Relaxed structures: amorphous Al37La37Hf26 oxynitride with 16% N

A learned potential made each cell by melting and quenching, and DFT then relaxed it at 0 K.

A cell of the glass, with its volume free (Al15Hf11La15N10O52), relaxed in r2SCAN+rVV10:
103
Lattice="11.355 0 0 0 11.355 0 0 0 11.355" pbc="T T T"
O 5.011 0.354 0.301
Al 3.924 1.691 0.534
O 2.949 6.783 0.493
O 10.789 10.992 0.498
O 6.111 7.623 0.62
La 8.398 0.461 0.663
O 2.256 1.64 0.674
Al 0.976 9.941 0.803
Al 7.494 8.591 1.154
O 9.461 2.638 1.324
N 0.477 8.23 1.268
Al 6.333 3.012 1.434
O 4.029 9.365 1.562
Al 5.25 10.59 1.641
O 4.576 2.849 1.66
La 0.326 1.716 1.764
Hf 4.49 7.397 1.846
O 6.942 10.161 1.786
N 1.789 4.327 1.923
O 4.839 5.396 1.899
Hf 1.462 6.566 1.995
N 8.895 7.855 2.025
O 7.07 1.677 2.304
Al 3.588 4.194 2.404
O 7.186 4.226 2.359
O 1.223 10.77 2.393
O 9.116 0.269 3.004
Hf 8.702 3.07 3.151
La 10.335 9.696 3.202
O 5.127 11.205 3.281
N 0.025 5.923 3.42
Hf 9.413 6.466 3.415
N 2.789 7.192 3.44
O 5.684 7.703 3.497
O 10.73 2.975 3.68
La 3 9.839 3.686
Hf 7.094 0.234 3.846
Hf 1.198 4.168 4.188
N 3.506 4.327 4.213
La 6.032 5.287 4.214
O 8.505 4.883 4.36
O 7.63 9.809 4.682
O 8.116 1.984 4.775
N 9.896 7.788 4.777
Al 3.192 5.995 4.922
Al 6.361 8.574 4.863
O 1.147 9.072 4.977
Hf 0.498 7.206 5.073
O 1.326 2.567 5.44
O 6.155 0.807 5.613
N 2.742 11.251 5.593
O 10.607 10.802 5.709
La 10.4 1.865 5.831
N 1.604 5.6 5.783
O 7.119 7.283 5.861
O 5.12 9.401 5.876
O 4.462 6.205 6.134
O 6.464 3.829 6.167
Al 7.061 2.176 6.329
O 10.564 4.268 6.288
Hf 1.14 10.51 6.424
Hf 4.484 0.021 6.524
La 9.032 9.018 6.608
Al 2.058 2.167 6.984
La 8.378 5.18 6.975
O 11.215 7.24 7.093
O 3.796 1.957 7.156
O 8.581 2.29 7.359
Hf 0.447 5.116 7.532
O 0.859 0.938 7.557
La 4.534 4.205 7.592
La 5.393 7.762 7.716
O 1.626 9.353 8.045
O 6.355 1.621 8.068
O 1.766 3.627 8.071
O 8.88 10.877 8.233
O 6.463 5.544 8.443
O 7.428 8.573 8.378
Al 0.5 8.046 8.522
N 4.204 10.781 8.521
Al 8.049 1.073 8.622
O 10.159 5.129 8.747
O 10.536 8.924 9.223
Al 2.916 9.745 9.314
O 1.266 6.666 9.359
Al 7.953 9.829 9.421
Hf 5.21 0.821 9.53
O 3.695 8.181 9.454
La 11.164 0.196 9.616
O 3.809 5.341 9.617
O 7.016 11.285 9.871
O 9.132 1.447 9.957
Al 2.912 6.775 10.088
O 4.055 2.34 10.211
La 9.403 3.688 10.521
La 2.07 3.655 10.622
O 1.813 10.242 10.604
O 0.149 2.54 10.656
La 6.289 5.499 10.822
O 8.33 9.27 11.035
O 6.829 3.149 11.125
O 8.511 5.756 11.092
La 10.014 7.535 11.14

A cell of the glass, with its volume free (Al15Hf10La15N10O50), relaxed in r2SCAN+rVV10:
100
Lattice="11.1848 0 0 0 11.1848 0 0 0 11.1848" pbc="T T T"
O 3.475 9.718 0.008
Al 2.261 2.021 0.325
La 5.401 3.738 0.508
Al 10.798 3.855 0.51
O 0.785 5.158 0.534
O 0.521 2.3 0.616
O 3.074 3.549 0.616
N 8.832 1.757 0.901
N 3.531 6.247 0.872
Hf 10.538 0.552 0.968
La 0.063 7.629 1.102
O 9.576 9.833 1.104
Al 2.113 10.305 1.057
O 5.891 7.626 1.262
O 6.831 10.514 1.279
La 7.924 6.154 1.413
Hf 5.006 0.195 1.54
N 2.772 0.727 1.626
Hf 3.941 7.965 1.849
O 9.813 4.261 1.937
O 2.026 8.883 2.043
O 7.129 4.055 2.101
O 5.466 1.927 2.202
Al 8.576 2.992 2.217
O 9.29 7.365 2.652
O 0.023 0.464 2.884
La 2.661 4.894 2.876
O 4.585 9.897 2.856
O 0.899 6.637 3.072
Al 1.736 1.005 3.172
La 8.696 9.616 3.271
O 3.689 7.201 3.622
O 1.848 2.654 3.775
O 4.778 4.675 3.832
O 8.531 2.611 3.937
La 10.435 5.48 4.136
La 6.115 2.921 4.288
O 6.739 8.821 4.323
O 10.809 9.288 4.423
Al 5.337 9.877 4.457
O 1.902 10.983 4.515
La 1.753 8.396 4.62
La 5.714 6.624 4.762
Al 11.183 10.998 4.988
O 5.532 0.371 5.07
O 9.306 0.06 5.15
O 1.668 5.025 5.152
O 0.112 1.481 5.621
O 7.207 5.042 5.639
O 9.516 6.924 5.605
Hf 1.298 3.087 5.72
O 4.282 9.235 5.729
Hf 9.275 2.095 5.785
N 10.357 3.893 6.018
O 7.25 2.112 6.38
La 3.246 0.175 6.469
Al 8.405 5.987 6.545
Al 6.525 0.535 6.573
La 9.401 9.122 6.588
N 3.126 2.602 6.673
O 0.327 10.414 6.807
O 4.939 6.382 6.91
O 1.464 7.622 6.936
O 7.329 10.23 6.925
La 2.761 5.721 7.073
O 7.594 7.414 7.348
La 5.74 8.74 7.72
O 5.267 0.611 7.869
O 9.506 2.06 8.025
O 0.942 2.92 8.023
Hf 10.39 4.081 8.107
La 6.312 4.541 8.081
N 8.6 5.179 8.183
O 0.569 5.543 8.45
Al 2.67 2.823 8.466
Al 0.603 7.321 8.479
O 10.168 8.023 8.613
La 0.275 0.574 8.654
O 3.228 9.957 8.653
O 3.326 4.399 9.099
Hf 8.583 6.959 9.328
Al 5.938 1.228 9.37
O 7.387 0.328 9.581
O 4.606 7.739 9.613
N 2.509 1.46 9.71
N 6.597 2.874 9.754
Al 3.083 8.564 9.789
Al 3.493 11.156 9.921
Hf 8.583 2.064 10.006
N 1.702 7.451 9.961
N 7.338 8.515 10.039
O 9.745 0.269 10.157
O 9.964 3.604 10.166
O 6.657 5.851 10.322
Hf 2.375 5.525 10.618
O 4.933 0.639 10.693
Al 5.954 7.455 10.679
Hf 8.038 10.199 10.938
O 9.516 6.559 11.033
O 0.817 10.604 11.147

A cell of the glass, with its volume free (Al14Hf10La15N9O50), relaxed in r2SCAN+rVV10:
98
Lattice="11.0717 0 0 0 11.0717 0 0 0 11.0717" pbc="T T T"
O 9.047 8.959 0.023
Al 1.77 9.739 0.04
La 6.414 1.048 0.147
Al 5.642 4.957 0.089
O 0.063 10.667 0.198
Hf 7.933 7.245 0.254
O 2.143 5.542 0.428
O 7.337 5.248 0.517
O 6.186 8.095 0.542
Al 9.703 10.161 1.084
O 4.281 1.82 1.208
N 1.308 2.19 1.236
O 10.328 4.417 1.248
O 8.7 0.464 1.43
O 4.608 4.554 1.449
La 0.221 6.6 1.551
O 7.314 2.839 1.756
O 2.308 10.198 1.77
La 4.368 8.683 1.912
O 6.038 10.491 1.917
Hf 2.757 1.046 2.146
Hf 8.458 4.484 2.161
Al 0.228 3.287 2.261
O 8.59 6.778 2.277
O 10.218 9.175 2.439
Hf 3.091 5.477 2.51
N 2.445 7.375 2.558
Al 8.365 1.671 2.668
N 9.738 2.79 3.241
N 1.529 4.335 3.178
La 5.458 3.091 3.381
Al 9.168 8.086 3.381
O 4.344 0.571 3.694
La 1.185 8.977 3.808
Hf 6.261 10.555 3.811
O 7.458 4.645 3.859
O 1.767 1.505 4.005
O 4.493 5.451 3.951
N 7.256 1.265 4.089
O 10.517 7.174 4.094
O 7.837 8.96 4.157
O 5.108 8.776 4.258
Al 1.957 3.259 4.564
La 6.355 6.506 4.798
La 10.438 1.127 5.044
Al 3.348 0.778 5.145
O 3.506 2.669 5.215
O 10.57 9.983 5.296
O 2.417 10.367 5.354
O 5.874 3.757 5.766
La 7.998 3.051 5.945
O 1.096 3.741 5.989
La 0.056 6.122 6.124
O 1.367 8.055 6.055
O 8.339 6.68 6.261
La 3.833 8.704 6.426
La 8.401 9.306 6.544
O 4.563 0.712 6.552
O 8.631 0.687 6.556
Hf 4.587 2.808 6.941
O 0.577 0.852 7.032
Hf 0.813 9.867 6.957
O 6.08 9.699 7.102
O 5.824 6.64 7.283
O 9.987 3.116 7.427
Hf 0.942 2.777 7.777
Al 7.552 6.332 7.824
Al 5.959 0.262 7.891
O 6.354 2.097 7.858
O 2.518 10.018 8.044
O 4.077 4.299 8.057
N 3.184 7.205 8.141
N 10.26 9.504 8.11
O 2.861 2.002 8.295
O 7.641 4.62 8.251
Al 4.497 5.955 8.274
O 10.476 6.395 8.261
La 9.356 0.735 8.759
Al 3.125 0.336 8.879
O 1.235 4.283 9.05
Al 6.944 3.271 9.098
N 7.889 7.521 9.181
O 7.247 10.864 9.17
O 4.803 0.121 9.284
Hf 10.095 7.969 9.429
La 5.684 8.693 9.412
O 0.085 2.018 9.624
La 9.958 4.371 9.696
O 8.235 2.501 9.965
N 4.66 6.11 10.133
Hf 2.728 7.043 10.083
O 5.646 3.399 10.26
O 2.254 0.305 10.416
La 3.072 3.561 10.465
O 0.901 8.185 10.605
O 3.385 8.841 10.763
Al 0.77 1.168 10.947
O 9.828 6.432 10.853

A cell of the glass, with its volume free (Al15Hf11La15N10O52), relaxed in r2SCAN+rVV10:
103
Lattice="11.2967 0 0 0 11.2967 0 0 0 11.2967" pbc="T T T"
O 1.55 1.447 0.154
Al 9.426 4.478 0.202
O 6.162 10.118 0.173
O 2.43 4.156 0.253
O 10.233 10.864 0.323
Al 4.357 10.079 0.475
Al 4.839 2.04 0.637
Hf 6.891 8.292 0.577
O 2.39 10.002 0.646
O 6.597 2.306 0.653
La 7.748 0.227 0.8
Al 3.994 7.161 1.01
O 4.099 0.445 1.267
O 4.794 5.622 1.313
Al 2.214 0.357 1.359
O 10.886 8.333 1.444
O 7.497 6.769 1.713
N 4.77 8.628 1.663
La 6.752 4.507 1.83
O 9.43 4.99 1.937
O 2.497 6.652 1.89
Hf 3.268 4.449 2.14
N 4.482 2.836 2.235
O 8.428 9.242 2.227
Hf 9.353 7.259 2.363
La 10.532 10.889 2.735
O 8.741 1.207 2.806
O 6.182 10.913 2.801
N 1.321 0.435 2.93
Al 5.096 9.544 3.17
O 1.678 4.07 3.334
La 1.718 8.387 3.291
Hf 4.725 1.065 3.482
O 11.103 6.711 3.558
La 10.754 4.311 3.872
O 3.773 10.5 3.873
O 6.796 3.556 4.043
O 8.595 7.452 4.194
O 3.928 4.634 4.265
O 11.074 9.253 4.39
Hf 7.968 1.859 4.474
La 7.833 9.724 4.532
Al 1.667 1.077 4.612
O 5.725 8.77 4.628
O 3.273 1.906 4.732
Al 2.51 3.617 4.895
N 6.108 0.949 5.041
Al 5.467 4.27 4.962
O 9.256 3.154 5.201
O 0.89 2.582 5.309
Hf 10.279 7.521 5.314
O 6.221 5.793 5.436
O 3.206 7.679 5.35
O 9.032 0.33 5.502
O 1.687 11.113 5.838
O 10.199 5.61 5.911
Hf 5.131 7.325 5.978
La 3.809 10.415 6.336
O 5.272 3.379 6.468
O 2.185 4.421 6.484
O 9.176 8.837 6.508
Al 5.908 1.738 6.651
La 8.105 4.729 6.689
O 0.434 7.757 6.736
Al 9.106 1.021 7.135
La 0.023 10.179 7.109
O 7.63 2.057 7.212
Hf 2.26 7.019 7.195
Hf 0.478 3.303 7.332
O 5.645 8.848 7.381
O 10.767 1.56 7.456
O 4.778 0.844 7.666
N 4.281 6.502 7.707
O 10.153 4.098 8.102
N 2.722 8.813 8.068
N 8.158 6.595 8.245
La 3.94 4.198 8.293
O 9.24 11.078 8.4
La 7.854 9.057 8.519
La 10.437 6.473 8.572
O 1.607 5.862 8.711
O 6.242 4.526 8.82
O 1.555 2.895 9.001
Hf 4.551 8.044 9.015
O 1.146 11.075 9.012
Al 4.887 0.614 9.423
Al 7.06 5.939 9.565
O 6.625 0.624 9.701
La 7.413 2.736 9.703
N 0.206 8.463 9.943
Hf 1.937 9.534 9.887
O 4.143 10.314 9.934
La 10.933 1.223 9.994
N 4.194 2.188 10.215
N 6.139 7.413 10.204
Al 2.433 2.662 10.561
O 10.54 5.526 10.739
O 3.305 7.657 10.691
O 8.632 8.739 10.822
O 7.798 4.919 10.894
O 9.429 2.752 11.081
La 1.275 6.303 11.101
Al 10.341 9.109 11.206

A cell of the glass, with its volume free (Al15Hf10La14N9O50), relaxed in r2SCAN+rVV10:
98
Lattice="11.1576 0 0 0 11.1576 0 0 0 11.1576" pbc="T T T"
La 3.295 2.248 0.12
O 7.426 0.38 0.237
La 10.727 1.818 0.185
O 0.814 3.718 0.21
Al 4.038 5.844 0.176
Hf 7.173 2.403 0.678
O 2.542 6.662 0.739
O 4.698 9.634 0.817
La 6.855 8.067 0.91
O 10.828 6.126 1.023
Hf 10.591 8.044 1.057
O 0.032 10.516 1.072
Al 6.601 4.967 1.528
O 7.973 6.048 1.56
O 9.05 2.019 1.743
O 5.042 5.869 1.741
O 4.786 1.363 1.809
Hf 1.365 4.918 1.82
O 8.919 8.734 1.77
O 2.937 3.667 1.937
Al 2.496 7.668 2.176
O 0.975 8.52 2.296
N 6.806 3.44 2.486
Hf 4.523 10.65 2.506
La 8.605 10.934 2.469
Al 0.938 10.337 2.648
O 2.512 11.027 2.67
O 3.67 8.624 3.086
O 2.628 6.246 3.242
O 6.442 10.616 3.198
O 6.299 7.703 3.367
La 4.577 3.092 3.476
La 9.248 3.591 3.471
N 0.402 4.529 3.508
Hf 4.702 6.666 3.74
O 10.896 10.786 3.849
O 8.587 1.208 4.519
Al 3.202 9.105 4.827
O 10.902 2.315 4.922
O 8.908 9.415 4.904
Al 10.228 0.787 5.021
Al 0.948 3.51 4.957
O 5.44 5.318 4.998
La 7.863 7.408 4.985
O 1.441 8.902 5.011
O 2.635 3.078 5.148
O 8.613 5.017 5.227
O 5.604 2.058 5.41
La 1.529 6.423 5.431
O 3.805 7.49 5.4
N 4.28 10.434 5.377
La 6.832 11.147 5.485
O 10.336 7.145 5.787
Hf 10.713 9.165 5.833
La 6.87 3.76 6.297
O 0.323 4.539 6.404
O 10.481 11.107 6.538
La 3.559 1.459 6.635
O 6.45 8.797 6.707
Hf 9.732 5.429 6.913
Al 4.916 9.72 7.008
O 2.607 5.779 7.385
O 7.785 6.479 7.353
La 4.659 6.429 7.462
O 0.825 8.49 7.617
O 5.41 0.156 7.743
O 1.981 11.104 7.702
O 8.815 3.861 7.816
N 9.392 9.003 7.884
O 5.584 4.216 8.031
N 3.849 8.709 8.032
Al 9.673 10.808 8.106
Al 2.197 9.432 8.189
N 8.294 0.846 8.255
Hf 7.629 8.216 8.438
O 2.466 2.373 8.564
Al 9.199 2.404 8.691
O 10.53 6.206 8.685
Al 10.705 7.982 8.737
Al 1.176 1.12 8.793
O 10.98 2.359 8.828
La 1.568 4.437 8.919
O 10.936 11.003 9.323
Hf 6.676 0.336 9.433
N 6.346 9.456 9.598
Al 5.442 3.854 9.739
O 2.319 9.482 10.018
O 5.644 2.034 10.122
Hf 4.384 8.946 10.053
O 8.261 7.412 10.203
N 3.75 4.416 10.261
O 8.792 2.767 10.391
O 4.904 7.091 10.385
O 11.069 8.573 10.373
O 1.605 0.788 10.567
La 8.955 5.28 10.604
Al 0.814 10.243 10.594
N 6.707 4.344 10.967

A cell of the glass, with its volume free (Al15Hf10La15N10O50), relaxed in r2SCAN+rVV10:
100
Lattice="11.2028 0 0 0 11.2028 0 0 0 11.2028" pbc="T T T"
Al 5.068 5.606 0.04
La 4.543 0.363 0.064
N 3.259 2.688 0.054
O 4.027 9.238 0.08
Hf 7.903 0.217 0.295
La 1.93 7.919 0.275
O 0.2 1.594 0.405
O 8.639 2.149 0.507
O 6.092 4.218 0.554
O 9.181 5.135 0.702
La 9.427 8.156 0.725
O 2.322 0.083 0.837
Hf 10.383 3.318 0.771
Al 2.685 4.182 0.872
Hf 5.709 8.376 1.053
O 0.974 4.186 1.268
O 0.304 8.92 1.545
O 6.219 0.87 1.735
O 5.035 6.509 1.659
O 8.997 10.547 1.757
O 7.426 8.113 2.092
La 7.092 3.067 2.223
La 0.494 11.102 2.181
O 3.258 4.605 2.512
Al 9.096 5.315 2.509
O 9.947 6.81 2.658
O 2.466 7.373 2.794
O 4.868 9.099 2.816
N 9.839 3.628 2.868
Al 3.825 6.205 2.856
N 7.524 5.234 3.49
Al 8.791 10.51 3.498
La 1.166 4.275 3.64
La 5.311 0.139 3.799
La 0.254 7.762 3.945
O 9.226 0.916 4.093
O 3.8 1.867 4.13
O 10.19 9.653 4.102
N 2.11 10.536 4.08
Al 10.117 2.413 4.194
La 6.783 7.466 4.197
Hf 3.273 8.889 4.247
N 0.687 1.978 4.332
O 4.467 6.601 4.46
O 7.367 10.416 4.491
O 6.803 2.495 4.608
Al 2.309 1.121 4.682
Hf 7.918 4.408 5.289
O 10.976 5.662 5.253
O 2.616 4.658 5.537
O 4.663 9.565 5.48
O 9.292 2.883 5.742
N 2.264 7.783 5.71
Hf 7.831 1.11 5.818
Al 3.331 6.268 5.838
La 11.11 10.992 5.875
La 4.489 3.148 6.021
O 8.305 6.419 5.989
O 5.938 0.464 6.436
O 2.544 1.27 6.434
O 6.332 4.568 6.353
Al 10.007 6.464 6.51
O 10.627 8.102 6.869
O 9.087 11.108 6.855
Al 5.466 10.026 6.956
La 0.647 3.957 7.188
O 4.277 6.008 7.299
Hf 1.465 8.156 7.525
O 1.314 10.216 7.638
O 7.471 1.925 7.654
N 6.265 8.587 7.739
O 0.215 1.564 7.751
O 9.992 5.337 7.84
Al 1.788 0.714 7.913
O 1.427 6.134 7.887
O 4.644 2.306 8.168
La 6.649 6.127 8.157
Al 5.961 1.183 8.31
La 8.59 9.229 8.32
O 2.453 3.913 8.592
O 5.068 10.796 8.673
Hf 3.142 5.84 8.92
La 9.408 1.791 8.97
N 2.923 7.975 9.043
O 2.486 1.159 9.427
Al 3.567 2.884 9.435
Hf 4.814 8.721 9.388
O 7.827 4.385 9.45
O 4.942 4.472 9.586
O 8.547 7.256 9.576
Hf 9.667 5.567 9.856
N 8.996 10.858 9.934
O 10.593 3.724 9.968
O 6.403 1.717 10.076
Al 6.457 3.544 10.145
N 5.593 7.127 10.342
O 11.076 6.922 10.607
Al 1.857 1.49 11.067
O 3.16 5.637 11.106
O 6.514 9.917 11.154
